Relaxed structures: amorphous In79Ga16Si5 oxide

A learned potential made each cell by melting and quenching, and DFT then relaxed it at 0 K.

A cell of the glass, with its volume free (Ga6In32O61Si2), relaxed in r2SCAN+rVV10:
101
Lattice="10.9875 0 0 0 10.9875 0 0 0 10.9875" pbc="T T T"
O 1.627 2.027 0.021
In 0.681 4.094 0.037
In 7.411 8.605 0.109
O 2.537 5.089 0.156
In 1.901 7.213 0.348
In 7.106 4.73 0.458
O 5.043 5.302 0.631
In 10.983 9.946 0.625
In 6.788 0.906 0.663
In 3.956 9.697 0.78
O 4.663 0.934 0.963
O 7.646 6.772 1.208
In 9.859 7.049 1.326
O 3.642 7.675 1.349
O 9.157 9.111 1.4
O 5.976 9.444 1.45
O 0.674 8.103 1.814
O 0.561 3.481 1.994
In 1.433 1.597 2.099
Ga 4.496 6.318 2.208
O 8.024 0.881 2.318
O 2.777 10.656 2.281
O 6.869 4.387 2.522
O 9.436 5.401 2.465
O 0.131 10.981 2.493
Ga 4.237 0.776 2.932
Ga 7.703 5.988 3.021
Ga 6.038 9.007 3.238
O 5.566 2.04 3.266
O 5.785 7.095 3.335
In 9.207 10.385 3.251
In 7.591 2.601 3.421
O 3.541 5.254 3.384
In 1.528 9.291 3.411
O 2.886 2.045 3.574
In 10.782 4.33 3.7
O 7.659 9.232 4.034
O 4.934 10.321 3.962
In 4.498 3.572 4.079
O 9.532 2.772 4.179
O 0.321 6.244 4.346
O 2.886 8.061 4.438
O 10.685 8.968 4.488
O 8.04 6.477 4.734
In 2.303 6.102 4.988
O 6.186 4.454 5.128
O 2.029 10.725 5.229
O 1.189 3.89 5.324
O 9.137 10.923 5.403
O 7.255 2.296 5.549
In 5.952 6.577 5.54
In 9.848 7.192 5.459
In 3.841 9.521 5.62
In 2.14 1.955 5.816
Ga 7.658 9.522 5.892
O 4.122 2.614 5.953
O 5.91 8.593 6.05
In 9.299 1.932 6.101
In 0.121 10.305 6.069
O 4.031 5.824 6.35
Si 7.064 4.033 6.504
In 5.828 1.294 6.568
O 0.307 1.405 6.672
O 8.676 3.843 6.922
O 8.764 8.388 6.861
O 1.546 6.398 7.001
O 4.472 10.929 7.053
O 6.839 5.59 7.18
In 0.507 4.553 7.297
O 7.181 10.631 7.366
O 9.999 6.124 7.465
In 4.155 3.979 7.63
O 3.656 8.537 7.556
O 6.171 3.167 7.675
O 2.159 3.406 7.848
Ga 3.153 6.787 7.879
O 0.421 9.417 7.893
O 9.144 1.44 8.207
In 5.571 9.479 8.285
In 8.03 6.798 8.382
O 2.286 0.77 8.584
In 0.02 7.478 8.686
In 2.361 9.696 8.815
In 8.858 10.394 8.837
In 0.41 1.552 8.92
In 8.496 3.245 9.062
O 4.134 5.657 9.054
O 10.704 3.552 9.22
O 2.025 7.485 9.292
O 6.48 7.915 9.307
O 9.259 8.304 9.635
O 8.152 5.182 9.751
O 4.287 10.292 9.79
O 4.29 3.308 9.92
O 10.372 0.156 10.109
In 3.483 1.401 10.185
O 7.266 10.526 10.19
Si 3.977 4.814 10.456
O 7.438 2.729 10.837
O 0.048 6.186 10.79
O 1.912 9.541 10.888

A cell of the glass, with its volume free (Ga7In31O61Si2), relaxed in r2SCAN+rVV10:
101
Lattice="11.0004 0 0 0 11.0004 0 0 0 11.0004" pbc="T T T"
O 8.819 6.409 0.341
O 1.863 10.352 0.344
Ga 8.792 8.249 0.478
In 4 10.12 0.522
O 8.937 0.718 0.669
In 4.457 3.048 0.666
O 8.41 4.025 0.908
O 10.449 8.786 0.956
O 6.206 1.698 1.103
O 4.272 8.106 1.08
O 5.343 5.01 1.154
Ga 7.341 10.857 1.188
O 0.538 4.315 1.505
O 7.463 9.001 1.506
In 10.902 0.825 1.901
In 8.012 2.427 2.036
In 9.442 5.433 2.104
O 2.84 5.687 2.278
Si 1.302 5.249 2.615
O 0.272 6.491 2.615
O 3.983 2.843 2.68
O 4.278 10.569 2.674
In 3.436 7.683 2.917
O 7.363 0.467 3.009
O 9.819 2.229 2.961
O 1.575 1.374 3.068
In 10.705 8.456 3.103
O 1.782 8.958 3.086
In 5.374 1.28 3.187
In 4.976 4.792 3.231
O 8.828 7.249 3.346
In 6.951 8.058 3.279
O 10.187 10.44 3.357
O 6.56 3.282 3.468
O 5.353 6.855 3.576
In 2.477 10.73 3.862
O 1.137 4.411 4.018
O 9.02 4.715 4.033
In 2.541 2.89 4.325
In 10.338 3.209 4.68
In 8.651 10.996 4.67
O 2.836 7.251 4.829
O 7.219 9.365 4.865
O 3.982 4.344 4.999
O 3.56 1.237 5.191
Ga 7.125 2.961 5.162
O 10.801 7.756 5.218
O 6.085 1.35 5.364
In 9.394 6.251 5.411
O 8.696 2.007 5.562
Ga 1.489 8.209 5.628
O 0.934 2.287 5.84
O 1.81 10.056 5.78
Si 4.778 0.945 6.244
In 3.692 6.058 6.236
Ga 6.214 9.078 6.351
O 4.732 10.293 6.374
O 9.73 10.401 6.383
O 7.096 4.096 6.546
O 10.01 4.44 6.542
O 5.457 7.455 6.691
In 0.409 0.471 6.879
O 8.473 7.027 7.164
O 2.29 7.772 7.308
O 2.073 5.206 7.408
In 0.692 3.673 7.504
In 6.619 5.905 7.626
O 4.734 1.612 7.731
In 8.587 3.094 7.692
In 3.22 9.568 7.671
O 4.719 5.163 7.765
In 9.129 9.186 7.945
O 7.038 9.707 7.855
O 10.402 2.033 8.233
O 1.694 10.747 8.355
In 3.923 3.557 8.595
Ga 1.429 6.565 8.552
O 10.869 7.755 8.677
O 2.04 2.727 8.861
O 8.008 4.831 8.944
O 7.969 1.631 9.1
O 0.145 5.069 9.235
In 9.414 6.32 9.199
O 4.217 9.367 9.435
O 10.219 10.371 9.377
In 6.187 8.685 9.528
In 5.998 1.26 9.655
O 8.283 8.26 9.695
O 5.839 6.619 9.849
Ga 9.635 1.066 9.862
O 5.63 3.337 9.867
In 1.953 0.939 9.979
O 2.098 7.196 10.163
In 0.709 8.964 10.298
In 1.063 3.841 10.622
O 3.12 4.394 10.587
O 3.925 1.202 10.661
O 6.193 10.453 10.749
In 6.947 4.954 10.773
O 0.243 1.814 10.926
In 3.921 6.377 10.948

A cell of the glass, with its volume free (Ga6In32O61Si2), relaxed in r2SCAN+rVV10:
101
Lattice="10.8835 0 0 0 10.8835 0 0 0 10.8835" pbc="T T T"
O 0.977 6.732 0.187
In 3.061 0.007 0.417
In 8.015 8.031 0.525
O 6.165 9.194 0.591
O 9.233 3.611 0.664
O 4.453 4.349 0.714
In 2.477 5.114 0.78
O 6.962 6.221 0.918
O 1.266 1.001 1.048
In 10.247 5.491 0.978
O 6.712 2.968 1.289
Ga 1.995 8.061 1.279
O 3.918 1.754 1.359
In 10.352 10.733 1.47
Si 8.261 2.999 1.817
O 8.817 1.504 2.049
O 0.888 4.498 2.044
O 3.053 6.721 2.049
O 9.192 6.895 2.038
Ga 5.165 9.254 2.147
O 3.305 9.486 2.073
O 8.731 9.544 2.07
O 0.643 8.906 2.28
In 5.126 3.403 2.62
In 2.062 2.08 2.665
In 7.198 5.993 2.914
O 5.673 10.827 2.919
O 8.309 4.043 3.108
In 7.663 0.23 3.163
O 5.732 7.929 3.285
O 0.034 0.198 3.557
O 3.292 3.429 3.6
In 9.729 8.309 3.647
O 5.442 5.155 3.719
O 0.395 2.672 3.909
In 1.796 9.777 3.933
O 2.812 0.673 4.004
O 6.295 2.216 4.048
In 3.986 6.697 3.982
In 0.5 4.763 4.067
O 7.98 7.078 4.454
In 4.76 0.829 4.637
Si 10.537 1.378 4.608
O 10.599 6.588 4.625
O 8.899 1.383 4.71
O 8.011 9.665 4.7
O 2.272 5.569 5.021
O 2.874 8.277 4.979
Ga 6.626 8.336 5.043
In 7.852 3.207 5.131
O 0.339 9.105 5.368
In 3.475 3.88 5.601
O 9.82 4.205 5.66
O 5.112 7.392 5.778
O 5.583 10.06 5.752
O 0.204 1.323 6.135
In 8.869 6.125 6.078
In 1.126 7.189 6.126
O 4.587 2.132 6.318
Ga 4.039 9.041 6.307
In 7.643 10.87 6.344
O 7.202 4.808 6.416
O 2.853 10.503 6.646
O 7.493 1.964 6.918
O 7.423 7.901 6.878
O 2.163 3.065 7.077
In 0.13 3.358 7.125
O 4.411 4.942 7.162
In 0.734 10.347 7.178
O 9.902 7.381 7.318
In 5.941 6.447 7.49
O 9.501 10.355 7.518
In 5.93 3.239 7.664
O 0.975 5.473 7.726
In 3.285 1.27 7.893
O 1.395 8.239 8.036
O 4.254 8.533 8.093
Ga 8.646 8.698 8.083
O 7.231 10.215 8.427
In 2.772 4.537 8.556
O 9.83 2.771 8.732
O 1.495 0.729 8.847
In 8.577 0.912 8.973
O 4.21 2.897 8.968
O 6.462 4.815 9.03
In 10.86 6.911 9.125
Ga 2.86 7.95 9.119
O 6.27 7.437 9.384
In 5.621 9.444 9.453
O 7.056 2.255 9.559
In 8.297 4.026 9.668
O 3.398 6.243 9.745
O 4.47 0.321 9.751
O 9.278 8.445 9.818
O 9.445 5.673 9.934
In 0.497 2.048 10.152
O 1.609 3.802 10.207
O 9.904 0.597 10.489
In 5.417 5.902 10.541
O 2.516 8.976 10.587
In 5.233 2.284 10.674

A cell of the glass, with its volume free (Ga7In31O61Si2), relaxed in r2SCAN+rVV10:
101
Lattice="10.9054 0 0 0 10.9054 0 0 0 10.9054" pbc="T T T"
O 2.906 3.163 0.038
O 8.321 3.311 0.002
O 10.343 1.762 0.089
O 10.749 8.213 0.147
O 6.703 6.771 0.159
Si 8.732 1.708 0.272
In 8.632 7.741 0.273
O 8.765 9.977 0.3
O 6.064 9.932 0.375
O 9.322 5.681 0.814
In 4.91 7.728 0.755
O 0.938 10.602 0.848
In 2.436 5.055 0.897
O 3.307 9.01 0.873
In 7.288 4.883 1.072
In 1.379 1.665 1.215
In 4.605 2.616 1.181
O 0.707 3.798 1.518
O 8.195 1.311 1.744
O 3.648 0.833 1.839
O 4.05 6.047 1.841
In 1.455 8.796 1.779
In 7.51 10.222 2.049
O 1.285 6.593 2.085
O 6.199 3.359 2.241
O 8.358 8.22 2.48
In 10.538 5.218 2.632
O 5.68 8.683 2.617
O 3.619 3.664 2.84
O 6.666 5.744 2.915
O 8.938 3.863 3.309
Ga 6.844 7.53 3.346
In 4.468 10.255 3.336
O 0.943 1.715 3.376
O 0.528 9.611 3.447
In 7.467 2.262 3.544
Ga 5.161 4.585 3.534
In 2.862 6.622 3.573
O 6.36 0.374 3.669
O 3.041 8.67 3.67
O 8.906 10.486 3.971
In 2.758 2.25 4.164
O 9.771 6.422 4.161
In 9.827 8.566 4.183
In 7.979 5.198 4.619
In 10.379 1.076 4.689
O 3.425 0.385 4.818
O 1.633 5.485 4.797
O 4.533 5.98 4.763
O 6.343 3.715 4.901
O 7.08 7.098 5.127
In 1.913 9.674 5.136
O 8.416 1.693 5.432
In 7.456 10.421 5.541
O 3.576 3.42 5.584
O 5.511 9.193 5.591
O 0.545 8.107 5.732
In 10.902 6.086 6.009
Ga 5.327 7.322 5.991
O 10.804 2.887 6.179
O 8.797 8.839 6.206
O 0.43 10.888 6.206
In 3.03 5.209 6.452
O 8.889 5.174 6.492
In 5.291 3.082 6.681
O 3.658 7.172 6.95
In 8.766 3.091 6.979
In 4.742 10.582 7.032
O 2.804 9.857 7.077
O 1.154 4.952 7.406
In 8.138 7.139 7.398
In 10.557 9.098 7.386
O 6.82 0.016 7.452
O 6.2 6.481 7.508
Si 0.581 3.433 7.568
O 4.309 1.573 7.659
O 10.206 7.022 7.933
O 6.962 3.251 7.952
In 1.558 0.332 8.1
O 1.742 2.466 8.098
O 4.115 4.21 8.183
Ga 3.367 8.27 8.461
O 10.175 3.476 8.578
O 1.572 8.569 8.79
O 10.57 10.583 8.843
O 4.739 9.506 8.935
O 8.153 8.335 9.136
Ga 3.441 2.469 9.152
In 5.292 5.679 9.183
In 7.078 10.093 9.411
In 0.642 6.979 9.547
Ga 6.645 2.655 9.667
O 2.592 0.817 9.826
O 7.835 1.166 9.903
O 3.839 6.962 9.871
O 5.113 1.711 10.216
O 1.137 5.177 10.162
O 5.877 4.195 10.509
In 10.375 4.009 10.625
Ga 10.523 10.106 10.616
In 4.093 10.647 10.749

A cell of the glass, with its volume free (Ga6In32O61Si2), relaxed in r2SCAN+rVV10:
101
Lattice="10.9612 0 0 0 10.9612 0 0 0 10.9612" pbc="T T T"
O 10.91 1.423 0.074
O 7.735 0.861 0.408
In 5.205 5.415 0.447
In 0.131 5.028 0.59
O 10.622 9.482 0.734
In 3.514 2.585 0.758
O 7.913 8.704 1.04
In 8.053 2.865 1.177
O 2.501 8.517 1.315
O 5.463 7.177 1.408
O 1.518 3.249 1.47
O 7.05 4.686 1.529
O 9.392 6.126 1.515
In 8.964 10.465 1.54
Si 0.15 2.049 1.628
O 10.058 3.408 1.561
O 4.214 4.268 1.868
O 5.524 9.697 1.911
O 1.08 6.024 2.141
In 1.174 9.825 2.282
O 4.292 1.597 2.374
O 1.235 1.01 2.479
O 9.738 1.218 2.47
In 3.985 8.247 2.706
O 6.813 2.34 2.911
Ga 8.032 5.412 2.937
In 7.076 8.443 3.003
In 5.882 0.402 3.076
In 2.365 4.691 3.075
Ga 5.294 3.429 3.175
In 10.505 7.027 3.154
O 10.481 9.148 3.405
O 7.803 10.442 3.39
O 2.852 9.974 3.554
O 8.359 7.018 3.777
In 2.867 1.298 3.885
O 3.311 6.412 3.91
O 6.296 4.818 4.195
O 5.463 8.167 4.206
O 3.738 3.359 4.303
O 9.1 4.444 4.427
In 9.013 0.902 4.457
O 0.993 4.526 4.76
O 4.769 0.381 4.861
O 0.352 7.099 5.087
In 5.091 6.373 5.173
O 10.396 2.404 5.283
Si 10.494 4.06 5.322
O 7.473 1.659 5.56
In 7.346 3.671 5.591
In 10.672 8.974 5.59
In 3.279 9.877 5.607
O 2.312 1.792 5.844
In 2.142 6.394 5.787
O 1.289 10.215 5.908
O 9.573 10.691 6.146
O 3.638 7.939 6.233
Ga 3.497 3.175 6.351
O 3.798 5.103 6.429
In 5.943 0.679 6.629
In 0.409 1.042 6.599
O 6.212 6.877 6.848
O 5.301 2.737 6.871
O 10.346 4.661 6.864
O 6.691 9.706 6.917
O 9.937 8.11 7.421
O 4.21 10.515 7.413
O 7.714 4.208 7.548
In 5.114 8.508 7.668
In 8.454 9.465 7.824
O 1.884 6.497 7.898
O 10.028 2.159 8.19
O 2.824 3.346 8.186
In 10.862 6.426 8.259
O 1.25 0.638 8.434
In 7.252 6.208 8.405
Ga 9.457 3.953 8.555
In 3.494 5.301 8.567
O 6.954 1.148 8.665
In 6.242 3.205 8.75
In 3.219 10.823 9.158
In 1.22 2.528 9.336
O 5.634 5.13 9.35
O 9.065 5.796 9.251
Ga 8.776 1.377 9.362
O 7.525 8.089 9.44
O 9.278 10.558 9.366
O 4.491 7.768 9.52
O 1.911 9.286 9.526
O 0.172 4.271 9.592
O 8.281 3.12 9.968
In 0.302 10.477 9.978
O 5.09 10.418 10.135
O 0.243 6.978 10.346
Ga 6.149 0.861 10.406
O 2.643 1.365 10.428
In 2.375 7.529 10.466
O 5.41 2.549 10.633
O 3.111 5.539 10.617
In 9.22 7.531 10.856
In 5.919 8.67 10.939

A cell of the glass, with its volume free (Ga6In32O61Si2), relaxed in r2SCAN+rVV10:
101
Lattice="11.0782 0 0 0 11.0782 0 0 0 11.0782" pbc="T T T"
O 9.271 1.78 0.129
Ga 7.62 5.812 0.113
O 8.834 10.037 0.115
O 8.923 7.183 0.193
Ga 2.032 1.392 0.467
In 2.005 8.232 0.473
O 4.438 8.19 0.519
In 5.13 2.988 0.703
O 1.48 3.161 0.68
O 3.821 1.399 0.78
O 3.834 4.706 0.761
In 4.376 10.434 0.831
O 2.33 10.208 1.097
O 0.333 0.927 1.199
In 10.476 3.119 1.185
In 7.914 0.494 1.294
O 0.03 5.226 1.521
O 0.166 8.576 1.543
O 6.666 5.644 1.613
In 4.724 6.447 1.587
In 2.088 4.8 1.884
In 9.163 8.422 1.917
O 2.621 6.953 2.129
O 5.927 10.94 2.11
In 0.479 10.422 2.461
O 7.125 8.27 2.58
O 5.14 3.072 2.831
O 9.357 10.415 2.778
O 9.762 3.51 3.132
O 7.705 1.574 3.181
O 9.312 6.908 3.503
O 5.01 6.206 3.625
In 5.764 9.386 3.582
O 3.728 9.686 3.649
In 10.728 5.272 3.699
In 7.217 6.504 3.713
In 5.628 1.279 3.78
O 1.63 4.368 3.86
In 2.238 8.153 3.868
Ga 8.262 3.098 4.035
Ga 5.097 4.434 4.088
O 1.183 10.033 4.329
O 7.009 4.491 4.378
O 0.797 6.841 4.556
In 8.597 10.977 4.643
O 6.565 10.824 4.928
O 4.112 1.502 5.177
O 5.648 8.285 5.307
In 2.847 10.953 5.276
O 4.069 4.291 5.599
In 2.233 5.397 5.598
O 3.208 7.296 5.636
In 10.049 7.485 5.581
O 8.162 2.795 5.831
O 9.936 0.771 5.866
O 10.015 5.393 5.925
O 7.748 6.742 5.906
O 8.946 9.26 5.906
Si 4.357 8.196 6.306
In 7.826 4.779 6.558
O 0.456 8.576 6.652
O 3.756 9.652 6.696
O 0.018 3.111 6.817
In 7.157 8.533 6.751
In 4.478 2.76 6.973
O 1.771 0.378 7.071
Ga 9.382 2.127 7.125
In 10.864 10.466 7.09
O 1.436 5.742 7.514
Ga 10.716 4.771 7.638
O 5.2 7.677 7.604
O 5.971 4.461 7.662
O 4.749 1.047 8.07
In 1.167 2.161 8.234
O 8.958 4.017 8.162
O 7.805 1.572 8.264
O 2.956 3.242 8.323
In 0.97 7.728 8.439
O 10.402 1.075 8.48
O 7.381 9.412 8.598
In 3.176 10.743 8.57
O 10.086 6.782 8.747
In 6.435 0.288 9.049
Si 5.731 5.166 9.11
O 10.781 9.499 9.18
O 4.255 5.83 9.334
O 2.639 8.755 9.316
O 0.359 4.167 9.409
In 2.375 4.899 9.404
In 4.705 8.022 9.544
O 6.735 6.407 9.602
In 8.96 8.51 9.611
O 1.71 0.771 9.819
In 8.051 2.912 9.827
O 4.902 10.164 9.872
O 6.136 4.01 10.214
In 10.52 0.171 10.375
O 1.433 6.599 10.355
In 10.542 5.762 10.607
O 6.601 1.494 10.966
O 8.88 4.446 11.054
